Relaxed crystal structures

LaNi2Au3Sb4 (R-3m), relaxed in r2SCAN+rVV10:
{"group": "R-3m", "cell": {"a": 4.256, "c": 40.577}, "sites": [["La", "3a", 0, 0, 0], ["Ni", "6c", 0, 0, 0.2695], ["Au", "3b", 0, 0, 0.5], ["Au", "6c", 0, 0, 0.0927], ["Sb", "6c", 0, 0, 0.2044], ["Sb", "6c", 0, 0, 0.3842]]}

LaNi2Au3Sb4 (Amm2), relaxed in r2SCAN+rVV10:
{"group": "Amm2", "cell": {"a": 5.075, "b": 4.467, "c": 19.156}, "sites": [["La", "2a", 0, 0, 0], ["Sb", "2b", 0.5, 0, 0.5668], ["Au", "2b", 0.5, 0, 0.1435], ["Au", "2a", 0, 0, 0.6219], ["Sb", "2a", 0, 0, 0.2156], ["Ni", "2b", 0.5, 0, 0.2769], ["Ni", "2a", 0, 0, 0.7997], ["Sb", "2b", 0.5, 0, 0.8334], ["Sb", "2a", 0, 0, 0.3716], ["Au", "2b", 0.5, 0, 0.4306]]}

LaAu2Sb2 (P4/nmm), relaxed in r2SCAN+rVV10:
{"group": "P4/nmm", "origin": 2, "cell": {"a": 4.997, "c": 10.039}, "sites": [["La", "2c", 0.25, 0.25, 0.2341], ["Au", "2a", 0.75, 0.25, 0], ["Sb", "2c", 0.25, 0.25, 0.8788], ["Sb", "2b", 0.75, 0.25, 0.5], ["Au", "2c", 0.25, 0.25, 0.6175]]}

LaNi2Au3Sb4 (Pm), relaxed in r2SCAN+rVV10:
{"group": "Pm", "cell": {"a": 4.837, "b": 4.128, "c": 21.921, "beta": 93.02}, "sites": [["Sb", "1a", 0.5, 0, 0], ["Sb", "1b", 0.0244, 0.5, -0.0052], ["La", "1a", 0.0312, 0, 0.1149], ["Sb", "1b", 0.5495, 0.5, 0.1518], ["Au", "1a", 0.5044, 0, 0.2285], ["Au", "1b", -0.1866, 0.5, 0.2789], ["Sb", "1a", 0.2241, 0, 0.3303], ["Ni", "1b", 0.5249, 0.5, 0.383], ["Ni", "1b", 1.0282, 0.5, 0.3866], ["Sb", "1a", 0.7716, 0, 0.4312], ["Sb", "1b", 0.3008, 0.5, 0.4881], ["Ni", "1a", 0.5462, 0, 0.5371], ["Ni", "1a", 0.0469, 0, 0.5322], ["Sb", "1b", 0.847, 0.5, 0.5851], ["Au", "1b", 0.5835, 0.5, 0.686], ["Au", "1a", 1.2399, 0, 0.6429], ["Au", "1a", 0.4962, 0, 0.7656], ["Au", "1b", 1.0908, 0.5, 0.7517], ["Sb", "1a", 0.9806, 0, 0.8339], ["La", "1b", 0.4933, 0.5, 0.8806]]}

LaNi2Au3Sb4 (Pm), relaxed in r2SCAN+rVV10:
{"group": "Pm", "cell": {"a": 7.625, "b": 3.823, "c": 8.267, "beta": 118.36}, "sites": [["La", "1a", 0, 0, 0], ["Au", "1b", 0.1301, 0.5, 0.7653], ["Au", "1b", 0.2854, 0.5, 0.3533], ["Au", "1b", 0.6289, 0.5, 0.8887], ["Sb", "1b", 0.9093, 0.5, 0.317], ["Sb", "1b", 0.7063, 0.5, 0.5951], ["Sb", "1b", 0.4273, 0.5, 0.1087], ["Sb", "1a", 0.3123, 0, 0.6366], ["Ni", "1a", 0.6707, 0, 0.1562], ["Ni", "1a", 0.8912, 0, 0.5275]]}

LaNi2Au3Sb4 (P21/m), relaxed in r2SCAN+rVV10:
{"group": "P2_1/m", "cell": {"a": 4.772, "b": 4.166, "c": 84.461, "beta": 89.75}, "sites": [["Au", "2e", 0.2848, 0.25, -0.0005], ["Sb", "2e", 0.1958, 0.75, 0.021], ["La", "2e", 0.6952, 0.25, 0.032], ["Sb", "2e", 0.2093, 0.25, 0.0623], ["Sb", "2e", 0.6728, 0.75, 0.0635], ["La", "2e", 0.1649, 0.75, 0.0938], ["Sb", "2e", 0.665, 0.25, 0.1047], ["Au", "2e", 0.746, 0.75, 0.1263], ["Au", "2e", 0.1777, 0.25, 0.1253], ["Sb", "2e", 0.2637, 0.75, 0.1469], ["La", "2e", 0.7617, 0.25, 0.1577], ["Sb", "2e", 0.2471, 0.25, 0.188], ["Sb", "2e", 0.7708, 0.75, 0.1892], ["La", "2e", 0.2639, 0.75, 0.2191], ["Sb", "2e", 0.7592, 0.25, 0.2298], ["Au", "2e", 0.836, 0.75, 0.2508], ["Au", "2e", 0.3025, 0.25, 0.25], ["Au", "2e", 0.3337, 0.75, 0.2723], ["Au", "2e", 0.8679, 0.25, 0.2725], ["Au", "2e", 0.8193, 0.75, 0.2936], ["Au", "2e", 0.3981, 0.25, 0.2936], ["Au", "2e", 0.2969, 0.75, 0.3147], ["Au", "2e", 0.9036, 0.25, 0.3142], ["Au", "2e", 0.7555, 0.75, 0.3336], ["Sb", "2e", 0.2622, 0.25, 0.3456], ["Ni", "2e", 0.0096, 0.75, 0.3604], ["Ni", "2e", 0.5053, 0.75, 0.3602], ["Sb", "2e", 0.7588, 0.25, 0.3718], ["Sb", "2e", 0.2597, 0.75, 0.3869], ["Ni", "2e", 0.0082, 0.25, 0.3995], ["Ni", "2e", 0.5086, 0.25, 0.3997], ["Sb", "2e", 0.7574, 0.75, 0.4125], ["Sb", "2e", 0.2561, 0.25, 0.4268], ["Ni", "2e", 0.0043, 0.75, 0.4397], ["Ni", "2e", 0.5052, 0.75, 0.4397], ["Sb", "2e", 0.7536, 0.25, 0.4527], ["Sb", "2e", 0.2519, 0.75, 0.4669], ["Ni", "2e", 0.0014, 0.25, 0.4799], ["Ni", "2e", 0.5011, 0.25, 0.4799], ["Sb", "2e", 0.7503, 0.75, 0.4928]]}

LaNi2Au3Sb4 (Pm), relaxed in r2SCAN+rVV10:
{"group": "Pm", "cell": {"a": 8.669, "b": 4.144, "c": 46.637, "beta": 95.91}, "sites": [["Au", "1a", 0, 0, 0], ["Au", "1a", 0.5, 0, 0], ["Au", "1b", 0.2511, 0.5, 0.002], ["Au", "1b", 0.751, 0.5, 0.002], ["Sb", "1b", 0.0229, 0.5, 0.0414], ["Sb", "1b", 0.5229, 0.5, 0.0414], ["La", "1a", 0.2854, 0, 0.0639], ["La", "1a", 0.7854, 0, 0.064], ["Sb", "1a", 0.0666, 0, 0.1204], ["Sb", "1a", 0.5667, 0, 0.1205], ["Sb", "1b", 0.3174, 0.5, 0.1214], ["Sb", "1b", 0.8173, 0.5, 0.1215], ["La", "1b", 0.0998, 0.5, 0.1774], ["La", "1b", 0.5974, 0.5, 0.1776], ["Sb", "1a", 0.3621, 0, 0.2016], ["Sb", "1a", 0.8622, 0, 0.1991], ["Au", "1a", 0.13, 0, 0.2405], ["Au", "1a", 0.6353, 0, 0.2389], ["Au", "1b", 0.3659, 0.5, 0.2408], ["Au", "1b", 0.8816, 0.5, 0.2398], ["Au", "1b", 0.1645, 0.5, 0.2836], ["Au", "1b", 0.6196, 0.5, 0.28], ["Au", "1a", 0.4053, 0, 0.2934], ["Au", "1a", 0.906, 0, 0.2817], ["Ni", "1a", 0.0203, 0, 0.334], ["Ni", "1b", 0.5023, 0.5, 0.3299], ["Sb", "1b", 0.2183, 0.5, 0.341], ["Sb", "1b", 0.8367, 0.5, 0.3243], ["Ni", "1b", 0.7205, 0.5, 0.3729], ["Ni", "1a", 0.2188, 0, 0.3756], ["Sb", "1a", 0.9138, 0, 0.382], ["Sb", "1a", 0.5214, 0, 0.3627], ["Ni", "1a", 0.4314, 0, 0.4153], ["Ni", "1b", 0.9226, 0.5, 0.4167], ["Sb", "1b", 0.6222, 0.5, 0.4232], ["Sb", "1b", 0.2317, 0.5, 0.4095], ["Ni", "1b", 0.1311, 0.5, 0.4588], ["Ni", "1a", 0.6298, 0, 0.4586], ["Sb", "1a", 0.3295, 0, 0.4663], ["Sb", "1a", 0.9333, 0, 0.4515], ["Ni", "1a", 0.8337, 0, 0.5013], ["Ni", "1b", 0.335, 0.5, 0.5017], ["Sb", "1b", 0.0318, 0.5, 0.5086], ["Sb", "1b", 0.6359, 0.5, 0.4939], ["Ni", "1b", 0.5351, 0.5, 0.5448], ["Ni", "1a", 0.0421, 0, 0.5433], ["Sb", "1a", 0.7343, 0, 0.5509], ["Sb", "1a", 0.3431, 0, 0.5369], ["Ni", "1a", 0.2439, 0, 0.587], ["Ni", "1b", 0.7464, 0.5, 0.585], ["Sb", "1b", 0.4441, 0.5, 0.5968], ["Sb", "1b", 0.0505, 0.5, 0.5781], ["Ni", "1b", 0.9461, 0.5, 0.6264], ["Ni", "1a", 0.463, 0, 0.6292], ["Sb", "1a", 0.1326, 0, 0.636], ["Sb", "1a", 0.7491, 0, 0.6199], ["Au", "1a", 0.7981, 0, 0.6776], ["Au", "1a", 0.3552, 0, 0.6798], ["Au", "1b", 0.0642, 0.5, 0.6782], ["Au", "1b", 0.5637, 0.5, 0.6659], ["Au", "1b", 0.8398, 0.5, 0.719], ["Au", "1b", 0.3459, 0.5, 0.7199], ["Au", "1a", 0.0959, 0, 0.7187], ["Au", "1a", 0.6004, 0, 0.7207], ["Au", "1a", 0.8746, 0, 0.7614], ["Au", "1a", 0.3672, 0, 0.7618], ["Au", "1b", 0.1193, 0.5, 0.7622], ["Au", "1b", 0.6178, 0.5, 0.7629], ["Sb", "1b", 0.8899, 0.5, 0.8014], ["Sb", "1b", 0.3904, 0.5, 0.8021], ["La", "1a", 0.1524, 0, 0.8245], ["La", "1a", 0.6529, 0, 0.8246], ["Sb", "1a", 0.934, 0, 0.8805], ["Sb", "1a", 0.4341, 0, 0.8805], ["Sb", "1b", 0.1844, 0.5, 0.8816], ["Sb", "1b", 0.6845, 0.5, 0.8816], ["La", "1b", 0.9657, 0.5, 0.9381], ["La", "1b", 0.4657, 0.5, 0.9381], ["Sb", "1a", 0.2282, 0, 0.9606], ["Sb", "1a", 0.7282, 0, 0.9606]]}

LaNi2Au3Sb4 (Pc), relaxed in r2SCAN+rVV10:
{"group": "Pc", "cell": {"a": 40.288, "b": 6.564, "c": 6.392, "beta": 92.96}, "sites": [["Au", "2a", 0.0001, 0.0006, 0.2501], ["Au", "2a", 0, 0.4995, 0.25], ["Sb", "2a", 0.0428, 0.7502, 0.0148], ["La", "2a", 0.063, 0.251, 0.0211], ["Sb", "2a", 0.1267, 0.0004, 0.2925], ["Sb", "2a", 0.1272, 0.4999, 0.2924], ["La", "2a", 0.1887, 0.7535, 0.0641], ["Sb", "2a", 0.2135, 0.2346, 0.0843], ["Au", "2a", 0.2579, -0.0249, 0.3143], ["Au", "2a", 0.2476, 0.5349, 0.3109], ["Au", "2a", 0.2908, 0.7004, 0.0375], ["Au", "2a", 0.2999, 0.2725, 0.1098], ["Au", "2a", 0.3325, 0.9223, 0.2819], ["Ni", "2a", 0.3512, 0.7381, -0.0779], ["Sb", "2a", 0.3661, 0.4067, 0.0769], ["Ni", "2a", 0.3893, 0.2564, 0.7494], ["Sb", "2a", 0.4063, 0.9141, 0.9102], ["Ni", "2a", 0.427, 0.7506, 0.5778], ["Sb", "2a", 0.4464, 0.4127, 0.7398], ["Ni", "2a", 0.4662, 0.2499, 0.4024], ["Sb", "2a", 0.4856, 0.9116, 0.5659], ["Ni", "2a", 0.505, 0.749, 0.2299], ["Sb", "2a", 0.5255, 0.412, 0.3941], ["Ni", "2a", 0.5443, 0.2502, 0.0559], ["Sb", "2a", 0.5635, 0.9116, 0.2159], ["Ni", "2a", 0.5839, 0.7475, 0.8778], ["Sb", "2a", 0.6068, 0.4078, 0.0523], ["Ni", "2a", 0.6208, 0.2412, 0.7133], ["Sb", "2a", 0.6425, 0.9292, 0.8937], ["Au", "2a", 0.672, 0.5193, 0.158], ["Au", "2a", 0.7054, 0.7854, 0.893], ["Au", "2a", 0.7053, 0.2194, 0.9339], ["Au", "2a", 0.7514, -0.0178, 0.1765], ["Au", "2a", 0.7454, 0.515, 0.1791], ["Sb", "2a", 0.7884, 0.7406, 0.9235], ["La", "2a", 0.8112, 0.2515, 0.9364], ["Sb", "2a", 0.873, 0, 0.2078], ["Sb", "2a", 0.8733, 0.4999, 0.2077], ["La", "2a", 0.937, 0.7506, 0.9791], ["Sb", "2a", 0.9573, 0.2502, 0.9854]]}

LaNi2Au3Sb4 (R-3m), relaxed in r2SCAN+rVV10:
{"group": "R-3m", "cell": {"a": 4.323, "c": 42.431}, "sites": [["La", "3a", 0, 0, 0], ["Au", "6c", 0, 0, 0.2651], ["Au", "3b", 0, 0, 0.5], ["Ni", "6c", 0, 0, 0.4395], ["Sb", "6c", 0, 0, 0.2025], ["Sb", "6c", 0, 0, 0.3803]]}

LaNi2Au3Sb4 (Cm), relaxed in r2SCAN+rVV10:
{"group": "Cm", "cell": {"a": 12.365, "b": 4.102, "c": 9.197, "beta": 115.63}, "sites": [["La", "2a", 0, 0, 0], ["Ni", "2a", 0.0925, 0, 0.6761], ["Ni", "2a", 0.8672, 0, 0.5506], ["Au", "2a", 0.2764, 0, 0.3622], ["Au", "2a", 0.6065, 0, 0.3095], ["Au", "2a", 0.7394, 0, 0.1332], ["Sb", "2a", 0.2659, 0, 0.9525], ["Sb", "2a", 0.4704, 0, 0.7085], ["Sb", "2a", 0.7105, 0, 0.6557], ["Sb", "2a", 0.9829, 0, 0.3703]]}

LaNi2Ag3Sb4 (Cm), no spin, relaxed in r2SCAN+rVV10:
{"group": "Cm", "cell": {"a": 12.312, "b": 4.151, "c": 9.117, "beta": 114.67}, "sites": [["La", "2a", 0, 0, 0], ["Ni", "2a", 0.0991, 0, 0.683], ["Ni", "2a", 0.8759, 0, 0.5613], ["Ag", "2a", 0.2843, 0, 0.3673], ["Ag", "2a", 0.6188, 0, 0.3224], ["Ag", "2a", 0.7469, 0, 0.1432], ["Sb", "2a", 0.2723, 0, 0.9586], ["Sb", "2a", 0.4763, 0, 0.7152], ["Sb", "2a", 0.7175, 0, 0.6645], ["Sb", "2a", 0.9889, 0, 0.3766]]}

LaNi2Ag3Sb4 (Pc), no spin, relaxed in r2SCAN+rVV10:
{"group": "Pc", "cell": {"a": 41.163, "b": 6.498, "c": 6.339, "beta": 88.62}, "sites": [["Ag", "2a", 0, 0.0002, 0.25], ["Ag", "2a", 0, 0.4998, 0.25], ["Sb", "2a", 0.0431, 0.7502, -0.0065], ["La", "2a", 0.0658, 0.2501, -0.0101], ["Sb", "2a", 0.1283, 0.0008, 0.2308], ["Sb", "2a", 0.1281, 0.4988, 0.2311], ["La", "2a", 0.1894, 0.7507, -0.0263], ["Sb", "2a", 0.2138, 0.2605, -0.038], ["Ag", "2a", 0.2537, 0.9561, 0.7323], ["Ni", "2a", 0.2747, 0.7287, 0.4185], ["Sb", "2a", 0.2885, 0.3933, 0.56], ["Ni", "2a", 0.3114, 0.2586, 0.2211], ["Sb", "2a", 0.328, 0.9141, 0.3717], ["Ni", "2a", 0.3499, 0.7522, 0.0286], ["Sb", "2a", 0.3679, 0.412, 0.1829], ["Ni", "2a", 0.3869, 0.2483, 0.8382], ["Sb", "2a", 0.4072, 0.9109, -0.0087], ["Ni", "2a", 0.426, 0.748, 0.6436], ["Sb", "2a", 0.4456, 0.4099, 0.7977], ["Ni", "2a", 0.4647, 0.2495, 0.4509], ["Sb", "2a", 0.4845, 0.9073, 0.6037], ["Ni", "2a", 0.5036, 0.7521, 0.2571], ["Sb", "2a", 0.5232, 0.4081, 0.4156], ["Ni", "2a", 0.5428, 0.2486, 0.07], ["Sb", "2a", 0.5622, 0.9189, 0.2269], ["Ag", "2a", 0.5877, 0.5104, 0.8078], ["Ag", "2a", 0.6203, 0.7847, 0.5493], ["Ag", "2a", 0.6233, 0.2228, 0.5616], ["Ag", "2a", 0.6667, 0.9919, 0.7979], ["Ag", "2a", 0.659, 0.5084, 0.799], ["Ag", "2a", 0.7027, 0.7318, 0.5347], ["Ag", "2a", 0.7032, 0.2684, 0.5496], ["Ag", "2a", 0.7424, 0.0059, 0.286], ["Ag", "2a", 0.746, 0.4937, 0.2854], ["Sb", "2a", 0.7864, 0.7539, 1.0345], ["La", "2a", 0.8109, 0.2505, 1.0292], ["Sb", "2a", 0.8719, 0.0003, 0.2698], ["Sb", "2a", 0.8719, 0.4998, 0.2696], ["La", "2a", 0.9343, 0.75, 1.0101], ["Sb", "2a", 0.9569, 0.2501, 1.0065]]}
